Relaxed structures: In0.125Ga0.875N/AlN on GaN(0001)

Each layer is strained to the substrate's lattice, and an alloy is one quasirandom cell.

A superlattice of the two layers (Al24Ga20In4N48), relaxed in r2SCAN:
96
Lattice="6.364 0 0 -3.182 5.5114 0 0 0 30.5468" pbc="T T T"
N 1.691 0.879 0.605
N 4.672 0.879 0.605
N 0 3.79 0.632
N 3.182 3.671 0.661
In 0 1.831 1.338
Ga 3.182 1.835 1.324
Ga -1.599 4.614 1.294
Ga 1.598 4.614 1.294
N -1.685 4.659 3.249
N 1.684 4.659 3.249
N 3.182 1.838 3.324
N 0 1.743 3.444
Ga 3.182 3.689 3.942
Ga 1.6 0.91 4.003
Ga 4.764 0.91 4.003
In 0 3.72 4.033
N 3.182 3.676 5.931
N 1.597 0.906 5.977
N 4.767 0.906 5.977
N 0 3.674 6.15
Ga 0 1.811 6.638
Ga 3.182 1.843 6.59
Ga -1.615 4.592 6.644
Ga 1.615 4.592 6.644
N 3.182 1.847 8.548
N 0 1.826 8.611
N -1.61 4.59 8.593
N 1.61 4.59 8.593
Ga 1.612 0.914 9.199
Ga 4.752 0.914 9.199
Ga 0 3.688 9.193
Ga 3.182 3.662 9.235
N 1.695 0.872 11.136
N 4.669 0.872 11.136
N 3.182 3.66 11.201
N 0 3.781 11.153
Ga -1.597 4.605 11.813
Ga 1.598 4.605 11.813
In 0 1.822 11.857
Ga 3.182 1.827 11.856
N -1.688 4.654 13.77
N 1.688 4.654 13.77
N 3.182 1.833 13.853
N 0 1.734 13.968
Ga 1.601 0.903 14.532
Ga 4.763 0.903 14.532
In 0 3.715 14.543
Ga 3.182 3.683 14.48
N 1.6 0.902 16.51
N 4.764 0.902 16.51
N 3.182 3.672 16.479
N 0 3.673 16.669
Al 0 1.813 17.085
Al 3.182 1.833 17.063
Al -1.605 4.591 17.107
Al 1.605 4.591 17.107
N 0 1.818 18.972
N 3.182 1.836 18.957
N -1.606 4.593 18.985
N 1.606 4.593 18.985
Al 1.591 0.916 19.536
Al 4.773 0.916 19.536
Al 0 3.667 19.509
Al 3.182 3.668 19.547
N 1.594 0.918 21.418
N 4.77 0.918 21.418
N 0 3.671 21.401
N 3.182 3.668 21.425
Al 0 1.838 21.971
Al 3.182 1.833 21.981
Al -1.587 4.59 21.97
Al 1.587 4.59 21.97
N 0 1.838 23.854
N 3.182 1.835 23.862
N -1.589 4.593 23.854
N 1.589 4.593 23.854
Al 1.589 0.919 24.415
Al 4.775 0.919 24.415
Al 0 3.674 24.416
Al 3.182 3.676 24.408
N 1.588 0.921 26.3
N 4.776 0.921 26.3
N 0 3.675 26.3
N 3.182 3.679 26.286
Al 3.182 1.845 26.844
Al 0 1.841 26.868
Al -1.595 4.593 26.852
Al 1.595 4.593 26.852
N 3.182 1.851 28.72
N -1.597 4.593 28.733
N 1.597 4.593 28.733
N 0 1.845 28.763
Al 1.611 0.918 29.283
Al 4.753 0.918 29.283
Al 0 3.699 29.299
Al 3.182 3.675 29.305

A superlattice of the two layers (Al24Ga21In3N48), relaxed in r2SCAN:
96
Lattice="6.364 0 0 -3.182 5.5114 0 0 0 30.5468" pbc="T T T"
N 0 1.73 0.639
N -1.683 4.648 0.64
N 1.683 4.648 0.64
N 3.182 1.837 0.699
Ga 1.581 0.916 1.341
Ga 4.783 0.916 1.341
Ga 3.182 3.684 1.336
In 0 3.675 1.378
N 1.585 0.919 3.325
N 4.779 0.919 3.325
N 3.182 3.679 3.312
N 0 3.673 3.5
Ga 3.182 1.842 3.948
Ga 0 1.819 4.019
Ga -1.612 4.601 4
Ga 1.612 4.601 4
N 3.182 1.848 5.912
N 0 1.832 5.989
N -1.607 4.597 5.954
N 1.607 4.597 5.954
Ga 1.613 0.918 6.574
Ga 4.751 0.918 6.574
Ga 0 3.695 6.566
Ga 3.182 3.668 6.596
N 1.694 0.877 8.511
N 4.67 0.877 8.511
N 0 3.788 8.526
N 3.182 3.666 8.569
In 0 1.832 9.236
Ga 3.182 1.833 9.229
Ga -1.597 4.61 9.189
Ga 1.597 4.61 9.189
N 3.182 1.836 11.229
N -1.685 4.655 11.151
N 1.685 4.655 11.151
N 0 1.74 11.348
Ga 1.601 0.906 11.908
Ga 4.764 0.906 11.908
In 0 3.718 11.943
Ga 3.182 3.686 11.854
N 1.6 0.902 13.885
N 4.764 0.902 13.885
N 3.182 3.671 13.852
N 0 3.672 14.063
Ga 0 1.806 14.546
Ga 3.182 1.835 14.521
Ga -1.613 4.592 14.566
Ga 1.613 4.592 14.566
N 0 1.818 16.514
N 3.182 1.835 16.498
N -1.604 4.592 16.526
N 1.604 4.592 16.526
Al 0 3.666 17.047
Al 1.592 0.915 17.07
Al 4.772 0.915 17.07
Al 3.182 3.666 17.08
N 0 3.669 18.944
N 1.594 0.916 18.958
N 4.77 0.916 18.958
N 3.182 3.667 18.964
Al 0 1.835 19.516
Al 3.182 1.832 19.527
Al -1.588 4.588 19.517
Al 1.588 4.588 19.517
N 0 1.835 21.404
N 3.182 1.834 21.412
N -1.59 4.59 21.405
N 1.59 4.59 21.405
Al 1.59 0.916 21.969
Al 4.774 0.916 21.969
Al 0 3.672 21.969
Al 3.182 3.673 21.97
N 1.589 0.917 23.856
N 4.774 0.917 23.856
N 0 3.674 23.856
N 3.182 3.675 23.858
Al 0 1.837 24.419
Al 3.182 1.836 24.413
Al -1.59 4.592 24.421
Al 1.59 4.592 24.421
N 0 1.84 26.308
N 3.182 1.837 26.296
N -1.589 4.592 26.31
N 1.589 4.592 26.31
Al 1.595 0.921 26.864
Al 4.769 0.921 26.864
Al 0 3.674 26.883
Al 3.182 3.669 26.865
N 1.598 0.924 28.749
N 4.766 0.924 28.749
N 3.182 3.666 28.749
N 0 3.673 28.782
Al 0 1.819 29.311
Al 3.182 1.837 29.333
Al -1.607 4.603 29.313
Al 1.607 4.603 29.313
